Relaxed structures from a DFT study of Ti on Zr's site in free-standing monolayer 1T-ZrS2

They can include metastable forms and reference structures, such as a clean host or a free molecule. Learned potentials proposed many of the starting structures, and made any amorphous part.

A slab (S72TiZr35, charge +2), relaxed in r2SCAN+rVV10:
108
Lattice="22.0701 0 0 -11.035 19.1132 0 0 0 19" pbc="T T F"
S 3.708 4.237 7.884
S -0.127 4.296 7.939
S 1.765 0.835 8.006
S 5.543 1.041 7.99
S 7.348 4.223 8.048
S 18.262 4.301 8.04
S 5.514 7.414 8.028
S -1.902 7.463 7.995
S 1.859 7.453 7.959
S -3.705 10.626 8.016
S 0.013 10.643 7.987
S 3.706 10.636 8.024
S -5.522 13.778 8.032
S -1.819 13.817 8.013
S 1.877 13.831 8.041
S -7.35 16.901 8.017
S -3.652 16.982 8.024
S 9.218 1.055 8.065
S 12.925 1.066 8.114
S 11.035 4.235 8.097
S 14.707 4.238 8.143
S 9.19 7.414 8.075
S 12.855 7.417 8.104
S 16.488 7.449 8.055
S 7.367 10.613 8.067
S 11.027 10.595 8.092
S 14.685 10.602 8.056
S 12.866 13.747 8.051
S 5.563 13.841 8.084
S 9.211 13.817 8.123
S 11.055 16.918 8.081
S 0.04 17.003 8.061
S 3.745 17.023 8.112
S 7.434 17.116 8.249
S 16.707 1.033 8.259
S 20.641 1.163 8.632
Zr 1.872 3.181 9.115
Zr 0.021 6.434 9.342
Zr 3.668 6.372 9.441
Zr -1.825 9.599 9.411
Zr 1.845 9.582 9.425
Zr -3.652 12.752 9.444
Zr 0.02 12.76 9.45
Zr -7.303 19.083 9.355
Zr 5.52 3.157 9.467
Zr 9.188 3.175 9.513
Zr 20.027 3.534 9.489
Zr 7.339 6.351 9.488
Zr 11.008 6.362 9.539
Zr -3.767 6.522 9.488
Zr 5.517 9.544 9.479
Zr 9.184 9.527 9.523
Zr 12.851 9.537 9.545
Zr -5.54 9.594 9.49
Zr -7.328 12.69 9.497
Zr 3.69 12.742 9.484
Zr 7.366 12.707 9.524
Zr 11.026 12.692 9.55
Zr 12.965 15.766 9.501
Zr -5.472 15.909 9.45
Zr -1.809 15.921 9.471
Zr 1.864 15.932 9.508
Zr 5.539 15.911 9.537
Ti -10.776 18.663 9.501
Zr -3.654 19.087 9.476
Zr 0.009 19.106 9.518
Zr 14.715 0.009 9.555
Zr 12.847 3.193 9.564
Zr 16.484 3.197 9.644
Zr 14.668 6.378 9.57
Zr 9.193 15.865 9.654
Zr 7.342 19.081 9.886
S -0.299 1.82 10.36
S 1.781 5.163 10.736
S 3.528 2.121 10.756
S 0.006 8.494 10.843
S 7.303 2.102 10.917
S 5.454 5.27 10.887
S -1.826 5.447 10.939
S 3.644 8.453 10.88
S 7.324 8.466 10.935
S -3.662 8.555 10.924
S -5.488 11.69 10.932
S -1.818 11.684 10.882
S 1.845 11.671 10.894
S 5.508 11.655 10.933
S -7.304 14.84 10.948
S -3.654 14.856 10.902
S 0.017 14.858 10.918
S -9.147 17.996 10.924
S -5.535 18.041 10.881
S -1.84 18.037 10.93
S 11.006 2.109 10.97
S 14.685 2.119 11.031
S 18.412 2.264 11.049
S 9.154 5.291 10.953
S 12.847 5.311 10.999
S 16.558 5.38 10.985
S 11.014 8.481 10.977
S 14.722 8.519 10.967
S 9.188 11.65 10.974
S 12.899 11.666 10.963
S 7.358 14.83 11.015
S 11.108 14.812 10.987
S 3.699 14.859 10.951
S 1.855 18.044 10.969
S 9.428 18.005 10.999
S 5.508 18.021 11.116

A slab (S72TiZr35, charge +2), relaxed in r2SCAN+rVV10:
108
Lattice="22.0701 0 0 -11.035 19.1132 0 0 0 19" pbc="T T F"
S 20.275 1.037 7.895
S 16.498 1.086 7.947
S 18.343 4.281 7.943
S -7.361 16.994 7.945
S 1.757 1.098 7.974
S 5.53 1.12 8.038
S 0.008 4.198 8.044
S 3.801 4.342 8.01
S 14.626 4.297 8.012
S 16.542 7.434 8.05
S -3.671 10.606 8.05
S 9.174 13.653 8.011
S -5.516 13.792 8.006
S 12.83 13.766 8.033
S -3.666 16.997 8.009
S 7.403 17.008 8.049
S 10.961 17.044 7.974
S 9.2 1.099 8.07
S 12.868 1.07 8.057
S 10.993 4.284 8.116
S -1.827 7.418 8.058
S 1.879 7.426 8.138
S 12.82 7.45 8.113
S 0.019 10.611 8.09
S 14.683 10.597 8.062
S -1.82 13.796 8.054
S 1.858 13.795 8.093
S 5.545 13.776 8.142
S 0.016 16.993 8.057
S 3.698 16.988 8.065
S 7.35 4.291 8.165
S 5.528 7.44 8.211
S 9.165 7.451 8.212
S 3.707 10.604 8.164
S 7.356 10.608 8.211
S 10.993 10.603 8.16
Ti -10.981 19.082 9.129
Zr 2.051 3.304 9.239
Zr 9.2 15.686 9.242
Zr 18.331 0.096 9.298
Zr 20.118 3.191 9.297
Zr 16.49 3.222 9.379
Zr -7.343 12.752 9.439
Zr -9.186 15.94 9.392
Zr -5.517 15.929 9.415
Zr -7.365 19.099 9.394
Zr -3.681 19.098 9.445
Zr 11.02 0 9.492
Zr 14.678 0.008 9.501
Zr 12.855 3.196 9.506
Zr -0.015 6.36 9.499
Zr 14.696 6.383 9.502
Zr 18.368 6.399 9.493
Zr -5.524 9.57 9.483
Zr -1.841 9.555 9.498
Zr -3.673 12.743 9.474
Zr -0.006 12.747 9.531
Zr -1.836 15.925 9.479
Zr 1.841 15.932 9.504
Zr 5.521 15.947 9.507
Zr 5.595 3.166 9.595
Zr 9.216 3.189 9.564
Zr 11.026 6.377 9.61
Zr 12.882 9.538 9.558
Zr 1.818 9.567 9.551
Zr 5.518 9.557 9.644
Zr 11.092 12.684 9.591
Zr 3.66 12.757 9.554
Zr 3.697 6.44 9.656
Zr 7.366 6.373 9.678
Zr 9.2 9.548 9.677
Zr 7.307 12.693 9.658
S -9.311 18.117 10.697
S 3.573 2.121 10.846
S 18.314 2.171 10.784
S 10.988 14.958 10.845
S 14.729 2.141 10.897
S -1.85 5.198 10.866
S 1.813 5.175 10.906
S 16.548 5.29 10.893
S -3.684 8.479 10.931
S -5.527 11.699 10.907
S -1.859 11.676 10.937
S -7.39 14.911 10.854
S -3.709 14.883 10.889
S -0.006 14.884 10.941
S 7.462 14.955 10.91
S -5.574 18.056 10.857
S -1.861 18.05 10.914
S 1.851 18.065 10.939
S 5.612 18.119 10.871
S -0.521 1.505 10.98
S 7.352 2.07 10.983
S 11.045 2.106 10.964
S 12.901 5.296 10.977
S -0.026 8.453 10.957
S 14.736 8.498 10.958
S 1.821 11.69 10.988
S 12.92 11.712 10.977
S 3.702 14.91 10.962
S 9.474 18.817 10.981
S 5.494 5.273 11.055
S 9.213 5.28 11.058
S 3.64 8.505 11.068
S 7.346 8.502 11.105
S 11.071 8.498 11.055
S 5.491 11.709 11.07
S 9.219 11.72 11.053

A slab (S72TiZr35, charge +2), relaxed in r2SCAN+rVV10:
108
Lattice="22.0701 0 0 -11.035 19.1132 0 0 0 19" pbc="T T F"
S 1.747 0.878 7.901
S -0.124 4.246 7.87
S 3.765 4.211 7.885
S 1.84 7.457 7.942
S 7.534 4.306 8.015
S -1.917 7.444 8.05
S 5.591 7.437 8.04
S -0.015 10.65 8.042
S 3.696 10.648 8.037
S -7.355 16.9 8.019
S 11.019 16.977 8.038
S 5.436 1.07 8.12
S 18.265 4.281 8.063
S -3.717 10.621 8.111
S 7.401 10.618 8.098
S 11.052 10.563 8.148
S 12.873 13.699 8.06
S -5.523 13.801 8.123
S -1.851 13.829 8.117
S 1.843 13.84 8.11
S 5.535 13.832 8.112
S 9.209 13.806 8.106
S -3.697 17.004 8.139
S 7.382 17.008 8.135
S 20.401 1.034 8.21
S 9.202 1.08 8.191
S 12.892 1.078 8.219
S 16.579 1.082 8.205
S 11.063 4.243 8.236
S 14.721 4.24 8.249
S 9.244 7.411 8.177
S 12.885 7.397 8.234
S 16.523 7.41 8.19
S 14.707 10.571 8.156
S 0.001 17.007 8.158
S 3.693 17.012 8.162
Zr 1.801 3.184 9.002
Zr 5.749 3.319 9.231
Zr 20.051 3.298 9.302
Zr 0.006 6.398 9.377
Zr 3.667 6.385 9.374
Zr 1.842 9.573 9.431
Zr 12.869 15.836 9.432
Ti 11.088 18.894 9.382
Zr -7.458 18.983 9.374
Zr -1.826 9.574 9.477
Zr 5.507 9.568 9.463
Zr -3.669 12.735 9.55
Zr 7.352 12.73 9.534
Zr 0.004 12.756 9.53
Zr 3.684 12.757 9.524
Zr -3.695 6.446 9.616
Zr 7.39 6.454 9.596
Zr 12.879 9.54 9.642
Zr -5.525 9.57 9.603
Zr 9.215 9.572 9.59
Zr 11.035 12.714 9.55
Zr 14.718 12.712 9.563
Zr -5.513 15.891 9.584
Zr -1.845 15.934 9.576
Zr 1.847 15.925 9.597
Zr 5.538 15.937 9.577
Zr 9.195 15.889 9.573
Zr -3.71 19.108 9.57
Zr 0.003 19.09 9.609
Zr 3.702 19.089 9.623
Zr 7.422 19.11 9.573
Zr 9.276 3.166 9.682
Zr 12.89 3.18 9.677
Zr 16.507 3.163 9.708
Zr 11.05 6.374 9.694
Zr 14.715 6.373 9.701
S 1.831 5.196 10.668
S 5.457 5.22 10.833
S -9.286 17.949 10.821
S 0.67 1.855 10.947
S 7.229 2.191 10.932
S -1.762 5.237 10.867
S 0.027 8.448 10.866
S 3.659 8.439 10.859
S 1.845 11.641 10.929
S 5.513 11.658 10.95
S -5.642 18.097 10.94
S 9.39 18.102 10.905
S 2.758 1.91 11.045
S 18.531 2.17 10.973
S -3.624 8.514 11.013
S 7.309 8.511 10.999
S -5.507 11.69 11.016
S -1.823 11.662 10.961
S 9.186 11.686 11.003
S 12.873 11.695 11.022
S 3.698 14.85 11.001
S 11.06 14.848 10.958
S -7.397 14.864 10.965
S -3.693 14.865 11.01
S -0.008 14.854 11.003
S 7.385 14.862 11.004
S 1.848 18.038 11.05
S -1.891 18.061 11.023
S 5.596 18.055 11.032
S 11.03 2.096 11.107
S 14.734 2.094 11.118
S 9.154 5.315 11.068
S 12.88 5.298 11.13
S 16.607 5.316 11.087
S 11.02 8.515 11.082
S 14.734 8.516 11.088

A slab (S72TiZr35), relaxed in r2SCAN+rVV10:
108
Lattice="22.0701 0 0 -11.035 19.1132 0 0 0 19" pbc="T T F"
S 16.578 1.05 8.048
S 7.346 4.241 8.05
S 11.033 4.242 8.039
S 14.721 4.243 8.037
S 9.19 7.435 8.04
S 12.878 7.437 8.038
S 11.036 10.629 8.044
S 1.75 1.009 8.104
S 20.325 1.01 8.097
S 5.492 1.051 8.066
S 9.186 1.051 8.061
S 12.879 1.051 8.053
S 0.004 4.238 8.07
S 3.657 4.232 8.066
S 18.418 4.233 8.053
S -1.829 7.43 8.076
S 1.833 7.429 8.08
S 5.504 7.431 8.06
S 16.566 7.434 8.054
S -3.671 10.623 8.077
S 0 10.619 8.086
S 3.672 10.621 8.076
S 7.351 10.628 8.055
S 14.72 10.632 8.058
S -5.517 13.813 8.08
S -1.839 13.804 8.087
S 1.837 13.803 8.082
S 5.517 13.811 8.07
S 9.2 13.832 8.057
S 12.873 13.833 8.061
S -7.365 16.995 8.075
S -3.686 16.986 8.081
S -0.002 16.983 8.075
S 3.684 16.985 8.068
S 7.369 16.992 8.061
S 11.035 17.096 8.102
Zr 3.641 0.002 9.51
Zr 7.343 0 9.511
Zr 11.036 0 9.5
Zr 14.728 0.001 9.494
Zr 18.43 0.003 9.493
Zr -1.818 3.149 9.503
Zr 1.817 3.152 9.509
Zr 5.504 3.178 9.493
Zr 9.191 3.184 9.484
Zr 12.878 3.183 9.477
Zr 16.564 3.182 9.472
Zr -3.669 6.358 9.497
Zr 0.002 6.357 9.525
Zr 3.672 6.359 9.509
Zr 7.353 6.368 9.483
Zr 11.036 6.371 9.471
Zr 14.718 6.37 9.476
Zr -5.517 9.556 9.5
Zr -1.839 9.552 9.522
Zr 1.839 9.553 9.522
Zr 5.518 9.557 9.501
Zr 9.196 9.56 9.48
Zr 12.875 9.562 9.48
Zr -3.682 12.745 9.524
Zr 0 12.742 9.528
Zr 3.682 12.745 9.518
Zr -7.362 12.754 9.507
Zr 7.364 12.753 9.496
Zr 11.033 12.755 9.483
Zr -5.53 15.937 9.526
Zr -1.843 15.93 9.523
Zr 1.843 15.93 9.517
Zr 5.529 15.936 9.51
Zr 9.21 15.961 9.508
Zr 12.854 15.956 9.508
Ti -11.031 19.104 9.505
S -0.001 2.02 10.909
S 3.671 2.119 10.947
S 7.353 2.129 10.934
S 11.038 2.131 10.925
S 14.721 2.129 10.92
S 18.397 2.118 10.932
S -1.839 5.283 10.946
S 5.52 5.304 10.934
S 9.198 5.311 10.918
S 12.874 5.31 10.913
S 16.551 5.3 10.921
S -3.684 8.483 10.944
S 3.685 8.487 10.948
S 7.364 8.493 10.926
S 11.035 8.494 10.915
S 14.708 8.49 10.924
S -5.529 11.68 10.948
S 5.531 11.683 10.942
S 9.202 11.683 10.926
S 12.866 11.682 10.928
S 7.376 14.881 10.943
S 11.034 14.873 10.941
S -9.291 18.105 10.912
S -1.843 18.062 10.949
S 1.849 18.062 10.941
S 5.542 18.063 10.938
S 9.284 18.105 10.905
S 1.837 5.284 10.953
S 0 8.487 10.961
S -1.842 11.678 10.963
S 1.845 11.68 10.961
S -7.379 14.881 10.953
S -3.685 14.871 10.962
S 0.003 14.872 10.961
S 3.689 14.873 10.953
S -5.542 18.062 10.955

A slab (S72TiZr35, charge +1, net moment 1 μB), relaxed in r2SCAN+rVV10:
108
Lattice="22.0701 0 0 -11.035 19.1132 0 0 0 19" pbc="T T F"
S 14.717 4.243 8.049
S 18.412 4.229 8.047
S 1.747 1.007 8.092
S 16.576 1.05 8.054
S 20.323 1.007 8.091
S 5.494 1.052 8.059
S 9.189 1.056 8.065
S 12.879 1.055 8.063
S 0.001 4.233 8.053
S 3.659 4.231 8.055
S 7.35 4.244 8.057
S 11.033 4.244 8.057
S -1.833 7.427 8.057
S 1.835 7.427 8.063
S 5.51 7.431 8.063
S 9.192 7.435 8.059
S 12.874 7.435 8.053
S 16.559 7.431 8.051
S -3.677 10.622 8.061
S 0.001 10.619 8.067
S 3.678 10.621 8.069
S 7.355 10.628 8.066
S 11.033 10.627 8.058
S 14.713 10.629 8.058
S -5.521 13.814 8.068
S -1.84 13.807 8.072
S 1.84 13.806 8.074
S 5.52 13.812 8.073
S 9.199 13.831 8.063
S 12.868 13.832 8.06
S -7.368 16.995 8.063
S -3.687 16.989 8.072
S -0.001 16.987 8.073
S 3.685 16.987 8.072
S 7.367 16.994 8.063
S 11.034 17.095 8.097
Zr 3.64 0.001 9.499
Zr 7.343 0.001 9.506
Zr 11.034 0 9.507
Zr 14.725 0.001 9.503
Zr 18.428 0.001 9.498
Zr -1.818 3.151 9.494
Zr 1.818 3.152 9.496
Zr 5.504 3.179 9.488
Zr 9.191 3.184 9.498
Zr 12.877 3.183 9.494
Zr 16.565 3.18 9.478
Zr -3.671 6.359 9.487
Zr 0 6.357 9.503
Zr 3.671 6.359 9.499
Zr 7.353 6.369 9.498
Zr 11.035 6.371 9.494
Zr 14.717 6.369 9.487
Zr -5.517 9.556 9.493
Zr -1.84 9.552 9.501
Zr 1.838 9.552 9.506
Zr 5.516 9.556 9.506
Zr 9.196 9.561 9.5
Zr 12.874 9.562 9.493
Zr -3.683 12.745 9.508
Zr -0.001 12.742 9.511
Zr 3.681 12.744 9.513
Zr -7.363 12.754 9.5
Zr 7.362 12.752 9.507
Zr 11.035 12.757 9.492
Zr -5.53 15.936 9.516
Zr -1.844 15.93 9.514
Zr 1.841 15.93 9.515
Zr 5.527 15.935 9.516
Zr -9.215 15.96 9.505
Zr 9.211 15.959 9.506
Ti 11.034 19.109 9.497
S -0.001 2.018 10.9
S 3.665 2.118 10.938
S 7.346 2.126 10.937
S 11.036 2.127 10.939
S 14.724 2.127 10.932
S 18.402 2.119 10.932
S -1.836 5.285 10.932
S 1.832 5.283 10.938
S 5.512 5.3 10.935
S 9.195 5.309 10.936
S 12.878 5.309 10.931
S 16.558 5.301 10.924
S -3.68 8.484 10.932
S -0.002 8.485 10.941
S 3.677 8.485 10.941
S 7.358 8.493 10.94
S 11.037 8.496 10.935
S 14.713 8.493 10.93
S -5.526 11.681 10.939
S -1.843 11.676 10.945
S 1.84 11.677 10.948
S 5.525 11.683 10.947
S 9.201 11.688 10.939
S 12.87 11.687 10.935
S -7.377 14.882 10.946
S 7.376 14.884 10.949
S 11.035 14.879 10.943
S -9.289 18.107 10.906
S -5.545 18.061 10.946
S -1.847 18.057 10.947
S 1.846 18.058 10.946
S 5.543 18.062 10.944
S 9.288 18.107 10.905
S -3.686 14.868 10.95
S -0.001 14.867 10.952
S 3.685 14.87 10.953

A slab (S72TiZr35, charge +2), relaxed in HSE06:
108
Lattice="22.0655 0 0 -11.0328 19.1093 0 0 0 19" pbc="T T F"
S 3.707 4.236 7.887
S 1.76 0.831 8.016
S 5.544 1.04 7.993
S -0.131 4.292 7.955
S 5.515 7.413 8.033
S -1.902 7.459 8.007
S 1.858 7.452 7.967
S -3.703 10.621 8.026
S 0.014 10.64 7.997
S 3.706 10.634 8.033
S -5.52 13.774 8.038
S -1.816 13.813 8.022
S -7.347 16.895 8.022
S -3.649 16.977 8.03
S 9.219 1.054 8.071
S 12.924 1.066 8.124
S 7.349 4.223 8.052
S 11.036 4.234 8.106
S 18.259 4.301 8.057
S 9.191 7.412 8.084
S 12.856 7.415 8.117
S 16.486 7.446 8.068
S 7.368 10.611 8.075
S 11.027 10.592 8.102
S 14.684 10.597 8.067
S 12.865 13.743 8.059
S 1.878 13.827 8.051
S 5.563 13.837 8.093
S 9.211 13.813 8.131
S 11.057 16.917 8.088
S 0.042 16.999 8.07
S 3.745 17.019 8.122
S 14.707 4.237 8.156
S 16.704 1.032 8.272
S 7.43 17.112 8.258
S 20.649 1.17 8.641
Zr 1.878 3.182 9.114
Zr 0.023 6.435 9.344
Zr 3.67 6.372 9.438
Zr -1.823 9.597 9.414
Zr 1.846 9.58 9.428
Zr -3.65 12.748 9.445
Zr -5.469 15.905 9.448
Zr -7.299 19.078 9.35
Zr 5.522 3.155 9.461
Zr 9.188 3.173 9.511
Zr -2.043 3.538 9.501
Zr 7.339 6.348 9.488
Zr 11.007 6.36 9.542
Zr -3.768 6.525 9.496
Zr 5.518 9.542 9.479
Zr 9.184 9.523 9.525
Zr 12.85 9.535 9.549
Zr -5.539 9.593 9.495
Zr -7.325 12.686 9.498
Zr 3.69 12.738 9.487
Zr 7.367 12.703 9.526
Zr 0.021 12.757 9.453
Zr -9.099 15.759 9.503
Zr -1.807 15.917 9.472
Zr 1.864 15.928 9.511
Zr 5.538 15.904 9.54
Ti -10.77 18.655 9.502
Zr -3.652 19.081 9.474
Zr 0.009 19.101 9.519
Zr 14.711 0.008 9.56
Zr 12.845 3.191 9.567
Zr 14.665 6.377 9.578
Zr 11.026 12.689 9.552
Zr 16.48 3.197 9.651
Zr 9.192 15.861 9.654
Zr 7.337 19.074 9.887
S -0.305 1.813 10.362
S 3.531 2.122 10.743
S 1.786 5.161 10.727
S 0.008 8.491 10.838
S 7.301 2.101 10.907
S 5.454 5.267 10.877
S 9.152 5.287 10.946
S -1.824 5.45 10.94
S 3.646 8.449 10.873
S 7.323 8.462 10.928
S -3.66 8.555 10.923
S -5.487 11.689 10.927
S -1.818 11.682 10.877
S 1.846 11.668 10.89
S 5.509 11.651 10.928
S -7.3 14.837 10.941
S -3.653 14.853 10.895
S 0.017 14.854 10.913
S 3.699 14.856 10.947
S -9.145 17.992 10.916
S -5.535 18.038 10.87
S -1.84 18.033 10.923
S 11.004 2.107 10.964
S 14.682 2.118 11.03
S 18.411 2.261 11.045
S 12.844 5.308 10.997
S 16.556 5.378 10.986
S 11.012 8.479 10.974
S 14.719 8.517 10.966
S 9.187 11.648 10.969
S 12.898 11.665 10.958
S 7.358 14.827 11.009
S 11.107 14.809 10.98
S 1.855 18.04 10.965
S 9.432 18.002 10.987
S 5.509 18.017 11.113

A slab (S72TiZr35, charge +2), relaxed in HSE06:
108
Lattice="22.0655 0 0 -11.0328 19.1093 0 0 0 19" pbc="T T F"
S 20.279 1.031 7.925
S 1.747 1.094 8.007
S 5.531 1.107 8.05
S 16.495 1.088 7.963
S 3.822 4.341 7.992
S 14.632 4.292 8.034
S 18.341 4.28 7.967
S 9.185 13.627 7.989
S -5.51 13.791 8.035
S 12.841 13.762 8.047
S -7.359 16.99 7.972
S -3.667 16.987 8.035
S 10.96 17.054 8.007
S 9.203 1.09 8.084
S 12.87 1.065 8.074
S 0.01 4.189 8.06
S 11.003 4.275 8.125
S -1.827 7.415 8.076
S 1.879 7.421 8.13
S 12.833 7.442 8.126
S 16.547 7.43 8.077
S -3.668 10.604 8.076
S 0.016 10.607 8.098
S 14.692 10.593 8.084
S -1.821 13.791 8.075
S 1.854 13.791 8.097
S 5.545 13.77 8.129
S 0.014 16.984 8.075
S 3.697 16.983 8.073
S 7.409 17.004 8.055
S 7.365 4.281 8.158
S 5.541 7.434 8.189
S 9.18 7.44 8.202
S 3.708 10.598 8.151
S 7.365 10.594 8.189
S 11.008 10.589 8.157
Zr 2.076 3.315 9.221
Zr 9.2 15.653 9.217
Ti -10.977 19.081 9.185
Zr 18.327 0.099 9.301
Zr 20.11 3.187 9.308
Zr 16.488 3.219 9.398
Zr -9.189 15.935 9.402
Zr -5.515 15.923 9.441
Zr -7.36 19.098 9.408
Zr 14.678 0.001 9.509
Zr 12.859 3.188 9.518
Zr -3.694 6.397 9.513
Zr -0.006 6.354 9.499
Zr 14.701 6.378 9.519
Zr -1.834 9.549 9.509
Zr -5.516 9.567 9.503
Zr 1.823 9.563 9.537
Zr -7.337 12.748 9.456
Zr -3.669 12.737 9.496
Zr -0.003 12.741 9.536
Zr 3.662 12.75 9.537
Zr -1.832 15.918 9.496
Zr 1.846 15.924 9.508
Zr 5.527 15.938 9.496
Zr -3.676 19.089 9.456
Zr -0.01 19.103 9.502
Zr 5.611 3.166 9.582
Zr 9.225 3.183 9.563
Zr 3.711 6.444 9.627
Zr 11.034 6.37 9.609
Zr 12.889 9.529 9.564
Zr 5.523 9.551 9.615
Zr 7.308 12.675 9.627
Zr 11.097 12.667 9.58
Zr 7.377 6.368 9.658
Zr 9.206 9.538 9.658
S -9.309 18.112 10.713
S 3.585 2.137 10.833
S 18.314 2.162 10.789
S 10.976 14.936 10.829
S 14.73 2.133 10.903
S -1.836 5.194 10.867
S 1.837 5.178 10.884
S 16.55 5.285 10.905
S -0.01 8.448 10.949
S -3.674 8.476 10.942
S -5.523 11.694 10.92
S -1.848 11.67 10.943
S -7.393 14.906 10.864
S -3.705 14.879 10.903
S 0.002 14.875 10.942
S 3.712 14.895 10.947
S 7.468 14.931 10.881
S -1.857 18.046 10.919
S -5.573 18.058 10.867
S 1.856 18.053 10.939
S 5.616 18.103 10.862
S -0.532 1.502 11.01
S 7.355 2.074 10.977
S 11.045 2.102 10.965
S 5.504 5.276 11.026
S 9.214 5.279 11.044
S 12.9 5.291 10.979
S 3.654 8.499 11.039
S 11.068 8.491 11.044
S 14.735 8.493 10.966
S 1.834 11.68 10.972
S 5.499 11.696 11.038
S 9.217 11.706 11.026
S 12.915 11.703 10.976
S 9.467 18.826 11.008
S 7.349 8.497 11.075

A slab (S72TiZr35), relaxed in HSE06:
108
Lattice="22.0655 0 0 -11.0328 19.1093 0 0 0 19" pbc="T T F"
S 9.19 7.434 8.05
S 1.745 1.007 8.103
S 5.49 1.05 8.062
S 20.321 1.007 8.099
S 9.187 1.053 8.062
S 12.879 1.053 8.063
S 16.573 1.05 8.061
S 0.001 4.239 8.069
S 3.655 4.23 8.061
S 7.348 4.242 8.051
S 11.033 4.242 8.05
S 14.717 4.243 8.052
S 18.409 4.232 8.06
S -1.831 7.428 8.081
S 1.83 7.428 8.08
S 5.505 7.431 8.062
S 12.876 7.434 8.051
S 16.56 7.431 8.064
S -3.672 10.619 8.08
S 0 10.616 8.088
S 3.672 10.62 8.08
S 7.35 10.627 8.063
S 11.033 10.624 8.051
S 14.715 10.627 8.063
S -5.517 13.81 8.078
S -1.838 13.801 8.086
S 1.839 13.801 8.087
S 5.515 13.81 8.08
S 9.196 13.828 8.06
S 12.869 13.829 8.061
S -7.364 16.992 8.071
S -3.685 16.982 8.078
S 0 16.98 8.078
S 3.685 16.982 8.08
S 7.362 16.99 8.069
S 11.033 17.096 8.101
Zr 3.639 0 9.502
Zr 7.342 0 9.498
Zr 11.033 0 9.498
Zr 14.724 0 9.5
Zr 18.427 0 9.497
Zr -1.819 3.151 9.494
Zr 1.818 3.151 9.499
Zr 5.504 3.178 9.479
Zr 9.19 3.183 9.483
Zr 12.875 3.183 9.484
Zr 16.561 3.178 9.479
Zr -3.671 6.358 9.499
Zr 0 6.356 9.52
Zr 3.671 6.358 9.496
Zr 7.351 6.368 9.483
Zr 11.033 6.37 9.477
Zr 14.714 6.368 9.484
Zr -5.516 9.554 9.5
Zr -1.839 9.551 9.518
Zr 1.839 9.55 9.518
Zr 5.516 9.555 9.499
Zr 9.194 9.559 9.483
Zr 12.871 9.56 9.483
Zr -3.682 12.742 9.514
Zr 0 12.74 9.523
Zr 3.682 12.742 9.517
Zr -7.362 12.75 9.498
Zr 7.362 12.751 9.498
Zr 11.032 12.754 9.478
Zr -5.529 15.932 9.517
Zr -1.843 15.927 9.514
Zr 1.843 15.927 9.515
Zr 5.528 15.932 9.52
Zr -9.213 15.957 9.499
Zr 9.212 15.958 9.496
Ti -11.032 19.107 9.496
S -0.001 2.014 10.893
S 3.669 2.12 10.928
S 7.347 2.127 10.918
S 11.032 2.129 10.919
S 14.718 2.128 10.919
S 18.398 2.119 10.925
S -1.837 5.279 10.935
S 1.837 5.281 10.936
S 5.515 5.3 10.918
S 9.194 5.308 10.912
S 12.871 5.308 10.913
S 16.55 5.299 10.919
S -3.683 8.482 10.936
S 0 8.484 10.949
S 3.683 8.481 10.935
S 7.36 8.49 10.919
S 11.032 8.493 10.912
S 14.705 8.491 10.92
S -5.528 11.68 10.935
S -1.844 11.676 10.949
S 5.528 11.679 10.935
S 9.201 11.683 10.918
S 12.864 11.683 10.918
S -7.377 14.879 10.936
S -3.685 14.867 10.945
S -0.001 14.868 10.948
S 3.684 14.868 10.948
S 7.379 14.879 10.935
S 11.032 14.873 10.925
S -9.29 18.103 10.896
S -5.54 18.059 10.937
S -1.846 18.057 10.934
S 1.845 18.057 10.935
S 5.542 18.06 10.936
S 9.289 18.102 10.893
S 1.843 11.676 10.95
